Relaxed structures from a DFT study of interstitial Si at the Si core of the Frank partial of vacancy type in SiC (P63mc)

They can include metastable forms and reference structures, such as a clean host or a free molecule. Learned potentials proposed many of the starting structures, and made any amorphous part.

The defect in the perfect supercell (C384Si385, charge -2), relaxed in r2SCAN:
769
Lattice="15.992 -20.1532 0 15.992 20.1532 0 0 0 12.3107" pbc="T T T"
Si 15.978 -15.155 0.002
C 10.647 -13.216 0.001
C 15.984 -13.231 -0.001
Si 14.211 -12.593 0.001
Si 19.537 -12.605 -0.001
C 8.878 -10.698 -0.001
C 14.211 -10.694 0
C 19.543 -10.703 -0.001
Si 10.655 -10.071 -0.001
Si 15.99 -10.079 0
Si 21.318 -10.081 -0.001
C 10.661 -8.184 -0.001
C 15.991 -8.186 -0.001
C 21.32 -8.19 0
Si 12.439 -7.556 -0.001
Si 17.768 -7.56 0
Si 23.096 -7.558 0
C 12.444 -5.662 -0.001
C 17.769 -5.663 0
C 23.095 -5.663 0
Si 15.993 -5.04 -0.001
Si 21.32 -5.04 0
Si 26.65 -5.033 0
C 15.993 -3.151 -0.001
C 21.316 -3.151 0.001
C 26.641 -3.146 0
Si 14.218 -2.519 -0.001
Si 19.542 -2.52 0
Si 24.866 -2.515 0.001
C 19.535 -0.625 0
C 24.84 -0.622 0
Si 15.991 -0.001 -0.001
Si 21.31 -0.001 0.001
Si 26.617 0.004 0.003
C 15.99 1.888 -0.001
C 21.309 1.888 0.001
C 26.617 1.895 -0.001
Si 17.764 2.519 0
Si 23.087 2.519 0.002
Si 28.389 2.546 0.006
C 12.44 4.414 -0.001
C 17.764 4.413 0
C 23.088 4.415 0.001
Si 15.989 5.038 -0.001
Si 21.316 5.037 0.001
Si 26.642 5.047 0.001
C 15.988 6.925 -0.001
C 21.316 6.925 -0.001
Si 14.211 7.558 -0.001
Si 19.541 7.556 -0.001
Si 24.867 7.561 0
C 8.882 9.452 -0.001
Si 10.658 10.076 -0.001
C 10.658 11.964 -0.001
Si 12.435 12.598 -0.001
Si 14.191 17.661 0
Si 31.185 0.518 0.452
Si 18.636 -15.142 1.516
C 13.305 -13.197 1.542
C 18.652 -13.233 1.535
Si 11.537 -12.582 1.539
Si 16.875 -12.602 1.534
C 11.541 -10.689 1.539
C 16.878 -10.699 1.538
C 22.209 -10.702 1.538
Si 13.323 -10.075 1.538
Si 18.654 -10.082 1.538
C 7.999 -8.192 1.539
C 13.326 -8.185 1.538
C 18.656 -8.189 1.538
C 23.985 -8.189 1.538
Si 9.775 -7.557 1.538
Si 15.104 -7.558 1.538
Si 20.432 -7.56 1.538
Si 25.762 -7.556 1.538
C 9.782 -5.664 1.538
C 15.106 -5.662 1.538
C 20.432 -5.664 1.539
C 25.76 -5.662 1.539
Si 8.006 -5.042 1.537
Si 13.33 -5.039 1.538
Si 18.657 -5.041 1.538
Si 23.985 -5.038 1.539
C 2.725 -3.218 1.529
C 8.016 -3.156 1.537
C 13.333 -3.15 1.538
C 18.654 -3.151 1.539
C 23.978 -3.15 1.541
C 29.302 -3.154 1.54
Si 6.239 -2.525 1.537
Si 11.557 -2.519 1.537
Si 16.88 -2.52 1.538
Si 22.203 -2.519 1.54
Si 27.522 -2.509 1.547
C 6.259 -0.629 1.543
C 11.561 -0.625 1.537
C 16.877 -0.625 1.538
C 22.191 -0.625 1.541
Si 8.019 -0.002 1.539
Si 13.331 -0.001 1.537
Si 18.651 -0.001 1.539
Si 23.966 0 1.544
C 8.011 1.888 1.537
C 13.33 1.888 1.537
C 18.65 1.888 1.539
C 23.966 1.89 1.543
Si 4.448 2.521 1.543
Si 9.779 2.519 1.537
Si 15.103 2.519 1.538
Si 20.426 2.519 1.54
Si 25.747 2.521 1.546
C 4.445 4.417 1.534
C 9.777 4.415 1.537
C 15.102 4.414 1.538
C 20.426 4.414 1.539
C 25.751 4.42 1.542
Si 7.995 5.036 1.537
Si 13.325 5.038 1.538
Si 18.652 5.037 1.538
Si 23.979 5.039 1.54
C 7.995 6.926 1.537
C 13.324 6.926 1.538
C 18.652 6.924 1.538
C 23.978 6.928 1.54
Si 6.214 7.554 1.537
Si 11.546 7.558 1.538
Si 16.876 7.557 1.538
Si 22.205 7.556 1.539
C 16.877 9.449 1.537
C 22.208 9.449 1.539
C 11.547 9.451 1.538
Si 7.992 10.075 1.538
Si 13.323 10.077 1.538
Si 18.655 10.074 1.537
Si 23.985 10.075 1.539
C 13.323 11.962 1.537
C 18.659 11.957 1.536
Si 15.101 12.596 1.535
Si 20.443 12.581 1.537
C 15.098 14.485 1.534
C 20.459 14.461 1.536
Si 13.321 15.12 1.538
Si 18.683 15.082 1.531
Si 15.03 -17.541 1.602
C 15.059 -15.654 1.586
Si 13.301 -15.082 1.554
C 27.433 -0.621 1.578
Si 2.805 -0.007 1.593
Si 29.201 0.013 1.613
C 2.7 1.885 1.587
C 29.219 1.938 1.565
Si 16.943 17.551 1.58
C 1.178 -0.834 1.752
Si 31.919 0.045 2.898
C 15.99 -18.21 3.091
Si 17.767 -17.626 3.084
C 17.759 -15.726 3.077
Si 15.979 -15.089 3.093
C 10.648 -13.216 3.08
C 15.991 -13.201 3.088
C 21.321 -13.228 3.076
Si 14.21 -12.587 3.079
Si 19.538 -12.604 3.072
C 8.879 -10.698 3.078
C 14.211 -10.691 3.079
C 19.543 -10.703 3.077
Si 10.657 -10.073 3.078
Si 15.991 -10.078 3.077
Si 21.318 -10.081 3.077
C 10.662 -8.185 3.078
C 15.992 -8.186 3.077
C 21.32 -8.19 3.077
Si 7.11 -7.56 3.077
Si 12.439 -7.556 3.077
Si 17.768 -7.559 3.077
Si 23.096 -7.559 3.077
C 7.12 -5.669 3.077
C 12.444 -5.662 3.077
C 17.769 -5.663 3.077
C 23.095 -5.664 3.078
Si 5.342 -5.045 3.074
Si 10.668 -5.039 3.077
Si 15.993 -5.04 3.077
Si 21.32 -5.04 3.078
Si 26.648 -5.038 3.08
C 5.357 -3.163 3.076
C 10.674 -3.151 3.077
C 15.994 -3.151 3.077
C 21.315 -3.151 3.079
C 26.638 -3.154 3.085
Si 3.578 -2.521 3.073
Si 8.897 -2.52 3.076
Si 14.219 -2.519 3.076
Si 19.541 -2.52 3.078
Si 24.863 -2.518 3.084
C 30.149 -0.655 3.099
C 3.665 -0.636 3.126
C 8.908 -0.626 3.078
C 14.219 -0.625 3.075
C 19.534 -0.625 3.078
C 24.828 -0.625 3.096
Si 5.392 0 3.099
Si 10.674 -0.001 3.076
Si 15.991 -0.001 3.076
Si 21.309 -0.001 3.08
Si 26.597 0.004 3.107
C 5.358 1.889 3.08
C 10.671 1.889 3.076
C 15.99 1.888 3.076
C 21.308 1.888 3.08
C 26.608 1.894 3.099
Si 7.12 2.519 3.078
Si 12.442 2.52 3.076
Si 17.764 2.519 3.077
Si 23.085 2.52 3.082
Si 28.379 2.542 3.098
C 7.112 4.415 3.076
C 12.44 4.414 3.077
C 17.764 4.413 3.077
C 23.087 4.416 3.079
C 28.401 4.437 3.095
Si 5.325 5.032 3.073
Si 10.661 5.038 3.076
Si 15.989 5.038 3.077
Si 21.315 5.038 3.078
Si 26.636 5.047 3.085
C 10.66 6.926 3.076
C 15.988 6.925 3.076
C 21.315 6.926 3.078
Si 8.881 7.556 3.076
Si 14.211 7.558 3.076
Si 19.54 7.557 3.077
Si 24.868 7.561 3.079
C 14.212 9.45 3.076
C 19.543 9.449 3.077
C 8.882 9.451 3.077
Si 10.657 10.076 3.077
Si 15.989 10.075 3.075
Si 21.321 10.072 3.078
C 10.657 11.963 3.077
C 15.989 11.959 3.075
C 21.326 11.956 3.079
Si 12.435 12.596 3.077
Si 17.769 12.591 3.076
C 12.432 14.486 3.078
C 17.771 14.477 3.072
Si 15.985 15.099 3.081
C 15.977 16.962 3.084
Si 14.205 17.625 3.08
Si 15.104 -17.627 4.623
C 15.087 -15.724 4.627
Si 13.315 -15.106 4.624
Si 18.65 -15.119 4.611
C 13.319 -13.214 4.62
C 18.656 -13.224 4.617
Si 11.544 -12.591 4.617
Si 16.88 -12.588 4.62
C 11.546 -10.695 4.616
C 16.88 -10.692 4.619
C 22.209 -10.703 4.616
Si 7.993 -10.077 4.617
Si 13.325 -10.074 4.617
Si 18.657 -10.079 4.616
C 7.998 -8.19 4.617
C 13.326 -8.185 4.616
C 18.657 -8.188 4.616
C 23.984 -8.19 4.616
Si 9.774 -7.557 4.616
Si 15.104 -7.557 4.616
Si 20.433 -7.559 4.616
Si 25.761 -7.558 4.617
C 9.781 -5.663 4.616
C 15.106 -5.661 4.616
C 20.432 -5.664 4.616
C 25.758 -5.665 4.618
Si 8.004 -5.04 4.615
Si 13.331 -5.039 4.615
Si 18.656 -5.041 4.616
Si 23.983 -5.04 4.618
C 8.014 -3.154 4.616
C 13.334 -3.15 4.615
C 18.654 -3.151 4.616
C 23.975 -3.153 4.621
C 29.308 -3.163 4.623
C 2.667 -3.149 4.604
Si 6.236 -2.521 4.614
Si 11.559 -2.519 4.615
Si 16.88 -2.52 4.616
Si 22.201 -2.52 4.619
Si 27.535 -2.517 4.62
C 0.866 -0.604 4.572
C 6.27 -0.629 4.63
C 11.565 -0.625 4.614
C 16.876 -0.625 4.615
C 22.186 -0.625 4.623
C 27.516 -0.622 4.627
Si 2.657 -0.008 4.597
Si 8.026 -0.002 4.622
Si 13.334 0 4.614
Si 18.649 -0.001 4.616
Si 23.96 0.001 4.628
Si 29.308 -0.004 4.627
C 2.669 1.887 4.617
C 8.014 1.888 4.617
C 13.332 1.889 4.615
C 18.648 1.888 4.616
C 23.96 1.891 4.626
C 29.302 1.895 4.619
Si 4.442 2.51 4.611
Si 9.781 2.52 4.616
Si 15.104 2.52 4.615
Si 20.423 2.519 4.617
Si 25.738 2.523 4.629
C 4.441 4.412 4.613
C 9.777 4.415 4.615
C 15.102 4.414 4.616
C 20.424 4.414 4.617
C 25.744 4.42 4.623
Si 7.995 5.036 4.615
Si 13.326 5.038 4.615
Si 18.651 5.038 4.616
Si 23.975 5.04 4.62
C 7.995 6.926 4.615
C 13.324 6.926 4.615
C 18.651 6.925 4.616
C 23.977 6.929 4.618
Si 6.214 7.553 4.615
Si 11.546 7.557 4.615
Si 16.876 7.557 4.615
Si 22.204 7.557 4.617
C 16.877 9.449 4.614
C 11.546 9.45 4.615
C 22.208 9.45 4.617
Si 7.992 10.074 4.616
Si 13.323 10.075 4.615
Si 18.655 10.075 4.615
C 13.322 11.959 4.616
C 18.657 11.959 4.615
Si 15.1 12.591 4.617
Si 20.434 12.596 4.614
C 15.097 14.475 4.619
C 20.437 14.488 4.612
Si 13.322 15.111 4.619
Si 18.655 15.12 4.608
Si 16.875 17.663 4.593
Si 17.766 -17.643 6.15
C 5.34 -3.151 6.15
Si 3.555 -2.514 6.144
C 3.564 -0.625 6.143
Si 0.008 -0.001 6.123
Si 5.343 -0.005 6.148
C 17.769 14.488 6.15
Si 15.99 15.12 6.149
C 15.993 17.004 6.145
C 15.984 -18.262 6.16
C 17.764 -15.739 6.153
Si 15.985 -15.116 6.156
C 10.653 -13.222 6.156
C 15.99 -13.219 6.157
C 21.322 -13.229 6.154
Si 14.213 -12.592 6.156
Si 19.543 -12.599 6.155
C 8.881 -10.7 6.155
C 14.214 -10.694 6.156
C 19.545 -10.701 6.155
Si 10.659 -10.075 6.155
Si 15.992 -10.073 6.155
Si 21.32 -10.08 6.155
C 10.662 -8.187 6.154
C 15.991 -8.184 6.155
C 21.32 -8.19 6.155
Si 7.108 -7.557 6.153
Si 12.439 -7.556 6.155
Si 17.769 -7.558 6.155
Si 23.096 -7.559 6.155
C 7.113 -5.664 6.153
C 12.444 -5.662 6.154
C 17.769 -5.663 6.155
C 23.094 -5.665 6.156
Si 5.333 -5.037 6.151
Si 10.668 -5.039 6.154
Si 15.994 -5.04 6.155
Si 21.319 -5.041 6.156
Si 26.648 -5.038 6.156
C 10.676 -3.152 6.153
C 15.994 -3.151 6.155
C 21.313 -3.152 6.156
C 26.642 -3.151 6.159
Si 8.9 -2.52 6.152
Si 14.219 -2.519 6.154
Si 19.539 -2.52 6.156
Si 24.868 -2.518 6.158
C 8.92 -0.626 6.153
C 14.22 -0.624 6.154
C 19.53 -0.626 6.156
C 24.856 -0.623 6.16
C 30.201 -0.622 6.163
Si 10.681 0 6.153
Si 15.991 -0.001 6.155
Si 21.302 0 6.157
Si 26.639 0.003 6.16
C 5.341 1.886 6.152
C 10.675 1.889 6.153
C 15.99 1.888 6.155
C 21.303 1.889 6.157
C 26.634 1.894 6.161
Si 7.113 2.515 6.153
Si 12.444 2.52 6.154
Si 17.764 2.519 6.155
Si 23.078 2.522 6.158
Si 28.42 2.52 6.158
C 7.109 4.413 6.154
C 12.441 4.415 6.154
C 17.764 4.414 6.155
C 23.082 4.417 6.157
C 28.414 4.42 6.159
Si 5.325 5.031 6.153
Si 10.662 5.038 6.154
Si 15.989 5.038 6.154
Si 21.312 5.039 6.156
Si 26.641 5.041 6.157
C 10.66 6.926 6.154
C 15.988 6.925 6.154
C 21.314 6.926 6.155
Si 8.881 7.556 6.154
Si 14.211 7.558 6.154
Si 19.54 7.558 6.154
Si 24.87 7.559 6.156
C 14.212 9.45 6.154
C 19.542 9.45 6.154
C 8.882 9.451 6.154
Si 10.657 10.075 6.154
Si 15.99 10.074 6.154
Si 21.319 10.076 6.154
C 10.657 11.962 6.155
C 15.992 11.957 6.153
C 21.323 11.963 6.153
Si 12.434 12.594 6.155
Si 17.768 12.597 6.152
C 12.43 14.485 6.157
Si 14.214 17.637 6.154
Si 15.101 -17.64 7.699
C 15.092 -15.736 7.69
Si 13.317 -15.113 7.693
Si 18.649 -15.121 7.695
C 13.321 -13.22 7.694
C 18.655 -13.226 7.692
Si 11.545 -12.593 7.695
Si 16.88 -12.588 7.692
C 11.547 -10.697 7.694
C 16.881 -10.692 7.692
C 22.209 -10.703 7.693
Si 7.993 -10.077 7.692
Si 13.325 -10.074 7.694
Si 18.657 -10.079 7.694
C 7.997 -8.19 7.691
C 13.326 -8.185 7.693
C 18.657 -8.188 7.694
C 23.984 -8.19 7.694
Si 9.774 -7.556 7.692
Si 15.104 -7.557 7.694
Si 20.432 -7.559 7.694
Si 25.761 -7.558 7.694
C 9.78 -5.663 7.691
C 15.106 -5.661 7.694
C 20.431 -5.664 7.695
C 25.757 -5.665 7.694
Si 8.003 -5.039 7.691
Si 13.331 -5.039 7.693
Si 18.656 -5.041 7.694
Si 23.983 -5.04 7.694
C 2.671 -3.153 7.688
C 8.013 -3.153 7.689
C 13.335 -3.15 7.693
C 18.654 -3.152 7.695
C 23.975 -3.153 7.694
C 29.313 -3.15 7.695
Si 6.235 -2.52 7.686
Si 11.559 -2.519 7.692
Si 16.879 -2.52 7.694
Si 22.201 -2.52 7.694
Si 27.537 -2.516 7.696
C 0.888 -0.619 7.676
C 6.264 -0.628 7.672
C 11.566 -0.625 7.693
C 16.875 -0.625 7.694
C 22.187 -0.625 7.692
C 27.529 -0.621 7.697
Si 2.679 -0.007 7.683
Si 8.023 -0.002 7.682
Si 13.334 0 7.693
Si 18.648 -0.001 7.695
Si 23.961 0.001 7.69
Si 29.321 0.002 7.702
C 2.666 1.885 7.687
C 8.014 1.888 7.688
C 13.332 1.889 7.693
C 18.648 1.888 7.695
C 23.963 1.891 7.692
C 29.304 1.894 7.699
Si 4.443 2.511 7.693
Si 9.781 2.519 7.69
Si 15.104 2.52 7.694
Si 20.422 2.52 7.695
Si 25.742 2.525 7.691
C 4.44 4.411 7.693
C 9.777 4.415 7.692
C 15.102 4.414 7.693
C 20.424 4.414 7.695
C 25.744 4.421 7.693
Si 7.995 5.036 7.692
Si 13.326 5.038 7.693
Si 18.651 5.038 7.694
Si 23.974 5.041 7.694
C 7.995 6.926 7.693
C 13.324 6.926 7.693
C 18.651 6.925 7.693
C 23.978 6.929 7.694
Si 6.214 7.553 7.693
Si 11.546 7.557 7.693
Si 16.876 7.557 7.693
Si 22.204 7.558 7.693
C 16.878 9.449 7.693
C 11.546 9.451 7.693
C 22.207 9.451 7.692
Si 7.992 10.074 7.694
Si 13.323 10.075 7.693
Si 18.654 10.075 7.692
C 13.323 11.959 7.693
C 18.657 11.96 7.69
Si 15.1 12.592 7.689
Si 20.434 12.595 7.691
C 15.098 14.478 7.684
C 20.438 14.487 7.691
Si 13.324 15.116 7.692
Si 18.657 15.116 7.69
Si 16.88 17.64 7.686
Si 17.77 -17.634 9.23
C 17.755 -15.734 9.229
Si 15.98 -15.09 9.218
C 10.649 -13.218 9.233
C 15.991 -13.203 9.224
C 21.321 -13.228 9.232
Si 14.211 -12.587 9.232
Si 19.538 -12.605 9.237
C 8.88 -10.699 9.231
C 14.212 -10.692 9.232
C 19.543 -10.704 9.233
Si 10.658 -10.074 9.231
Si 15.992 -10.078 9.233
Si 21.319 -10.082 9.233
C 10.662 -8.186 9.23
C 15.991 -8.186 9.233
C 21.32 -8.19 9.233
Si 7.11 -7.56 9.23
Si 12.439 -7.556 9.232
Si 17.768 -7.559 9.233
Si 23.096 -7.559 9.233
C 7.119 -5.669 9.229
C 12.444 -5.662 9.231
C 17.769 -5.663 9.233
C 23.094 -5.664 9.233
Si 5.341 -5.045 9.229
Si 10.668 -5.039 9.23
Si 15.993 -5.04 9.233
Si 21.32 -5.04 9.233
Si 26.649 -5.037 9.231
C 5.356 -3.162 9.225
C 10.674 -3.151 9.229
C 15.994 -3.151 9.233
C 21.315 -3.152 9.233
C 26.639 -3.152 9.23
Si 3.579 -2.524 9.221
Si 8.897 -2.52 9.228
Si 14.219 -2.519 9.232
Si 19.541 -2.52 9.233
Si 24.864 -2.518 9.23
C 3.652 -0.638 9.174
C 8.908 -0.626 9.226
C 14.219 -0.625 9.233
C 19.534 -0.625 9.233
C 24.835 -0.624 9.222
Si 0.018 -0.009 9.247
Si 5.388 -0.002 9.205
Si 10.674 -0.001 9.229
Si 15.991 -0.001 9.233
Si 21.308 -0.001 9.233
Si 26.606 0.005 9.216
C 5.358 1.887 9.223
C 10.671 1.889 9.231
C 15.99 1.888 9.233
C 21.307 1.888 9.233
C 26.617 1.896 9.224
Si 7.12 2.518 9.227
Si 12.442 2.52 9.231
Si 17.764 2.519 9.233
Si 23.084 2.521 9.233
Si 28.395 2.532 9.223
C 7.112 4.415 9.23
C 12.44 4.414 9.232
C 17.764 4.414 9.233
C 23.086 4.416 9.234
C 28.403 4.429 9.225
Si 5.326 5.033 9.234
Si 10.661 5.038 9.231
Si 15.989 5.038 9.232
Si 21.314 5.038 9.233
Si 26.636 5.044 9.23
C 10.66 6.926 9.232
C 15.988 6.925 9.232
C 21.315 6.926 9.232
Si 8.881 7.556 9.232
Si 14.211 7.558 9.232
Si 19.54 7.557 9.232
Si 24.869 7.56 9.232
C 19.543 9.449 9.231
C 8.882 9.451 9.232
C 14.212 9.45 9.232
Si 10.658 10.076 9.232
Si 15.989 10.076 9.232
Si 21.32 10.073 9.23
C 10.658 11.963 9.232
C 15.99 11.96 9.23
C 21.326 11.958 9.228
Si 12.435 12.597 9.232
Si 17.769 12.592 9.229
C 12.432 14.488 9.231
C 17.771 14.479 9.228
Si 15.986 15.099 9.221
C 15.984 16.968 9.213
Si 14.215 17.631 9.24
C 15.983 -18.263 9.251
C 30.204 -0.625 9.254
C 1.102 -0.78 10.553
Si 15.035 -17.541 10.727
C 15.06 -15.662 10.723
C 27.456 -0.617 10.741
Si 2.796 0.004 10.704
Si 29.221 0.013 10.737
C 2.708 1.89 10.716
Si 16.927 17.568 10.724
Si 13.301 -15.082 10.759
Si 18.635 -15.145 10.793
C 13.307 -13.198 10.77
C 18.652 -13.235 10.773
Si 11.538 -12.583 10.772
Si 16.875 -12.602 10.776
C 11.541 -10.689 10.771
C 16.878 -10.699 10.772
C 22.209 -10.702 10.771
Si 13.324 -10.075 10.772
Si 18.654 -10.082 10.772
C 7.999 -8.192 10.768
C 13.326 -8.185 10.771
C 18.656 -8.189 10.771
C 23.985 -8.189 10.771
Si 9.775 -7.557 10.769
Si 15.104 -7.558 10.771
Si 20.432 -7.56 10.772
Si 25.762 -7.556 10.771
C 9.782 -5.664 10.769
C 15.106 -5.662 10.771
C 20.432 -5.664 10.772
C 25.759 -5.663 10.772
Si 8.006 -5.042 10.768
Si 13.33 -5.039 10.771
Si 18.657 -5.041 10.772
Si 23.984 -5.038 10.772
C 2.712 -3.198 10.763
C 8.017 -3.156 10.766
C 13.333 -3.15 10.77
C 18.654 -3.151 10.772
C 23.977 -3.15 10.771
C 29.305 -3.154 10.77
Si 6.239 -2.525 10.765
Si 11.557 -2.519 10.769
Si 16.88 -2.52 10.772
Si 22.203 -2.519 10.772
Si 27.527 -2.51 10.768
C 6.26 -0.63 10.757
C 11.561 -0.625 10.769
C 16.877 -0.625 10.772
C 22.19 -0.625 10.771
Si 8.019 -0.001 10.764
Si 13.331 -0.001 10.771
Si 18.651 -0.001 10.772
Si 23.966 0.001 10.77
C 8.011 1.888 10.769
C 13.33 1.888 10.771
C 18.65 1.888 10.772
C 23.965 1.89 10.771
C 29.261 1.913 10.757
Si 4.453 2.524 10.761
Si 9.779 2.519 10.77
Si 15.103 2.519 10.771
Si 20.426 2.519 10.773
Si 25.743 2.521 10.77
C 4.446 4.417 10.772
C 9.777 4.415 10.77
C 15.102 4.414 10.771
C 20.426 4.414 10.772
C 25.749 4.42 10.772
Si 7.995 5.036 10.77
Si 13.325 5.038 10.771
Si 18.652 5.038 10.772
Si 23.978 5.039 10.772
C 7.995 6.926 10.771
C 13.324 6.926 10.771
C 18.652 6.925 10.771
C 23.978 6.928 10.771
Si 6.214 7.554 10.771
Si 11.546 7.558 10.771
Si 16.876 7.557 10.771
Si 22.205 7.556 10.771
C 16.877 9.449 10.77
C 22.208 9.449 10.769
C 11.547 9.451 10.771
Si 7.992 10.075 10.771
Si 13.323 10.077 10.771
Si 18.655 10.074 10.77
Si 23.985 10.075 10.77
C 13.323 11.962 10.771
C 18.659 11.958 10.769
Si 15.101 12.596 10.771
Si 20.441 12.585 10.769
C 15.099 14.485 10.768
C 20.453 14.468 10.768
Si 13.322 15.118 10.77
Si 18.677 15.091 10.768
C 15.805 -17.921 12.296
Si 17.72 -17.851 12.305
C 17.755 -15.793 12.309
C 21.322 -13.225 12.309
Si 7.113 -7.564 12.309
C 7.126 -5.674 12.308
Si 5.35 -5.055 12.307
Si 10.668 -5.039 12.309
C 5.37 -3.175 12.305
C 10.673 -3.152 12.308
Si 3.593 -2.555 12.304
Si 8.897 -2.521 12.308
C 3.648 -0.669 12.299
C 29.863 -0.653 12.301
C 8.905 -0.626 12.307
C 14.218 -0.625 12.309
Si 1.056 -0.179 12.283
Si 5.381 -0.01 12.304
Si 10.672 -0.001 12.308
C 5.345 1.884 12.307
C 10.671 1.888 12.309
Si 7.113 2.517 12.308
Si 12.441 2.519 12.309
C 7.113 4.414 12.309
C 28.415 4.442 12.309
Si 5.327 5.035 12.309
Si 10.661 5.038 12.309
C 10.66 6.926 12.309
Si 8.881 7.556 12.309
C 14.211 9.45 12.309
C 19.543 9.447 12.309
Si 15.989 10.075 12.309
Si 21.322 10.07 12.309
C 15.99 11.958 12.308
C 21.329 11.951 12.308
Si 17.766 12.592 12.307
C 12.432 14.489 12.309
C 17.77 14.479 12.305
Si 15.988 15.127 12.306
C 15.998 17.025 12.306
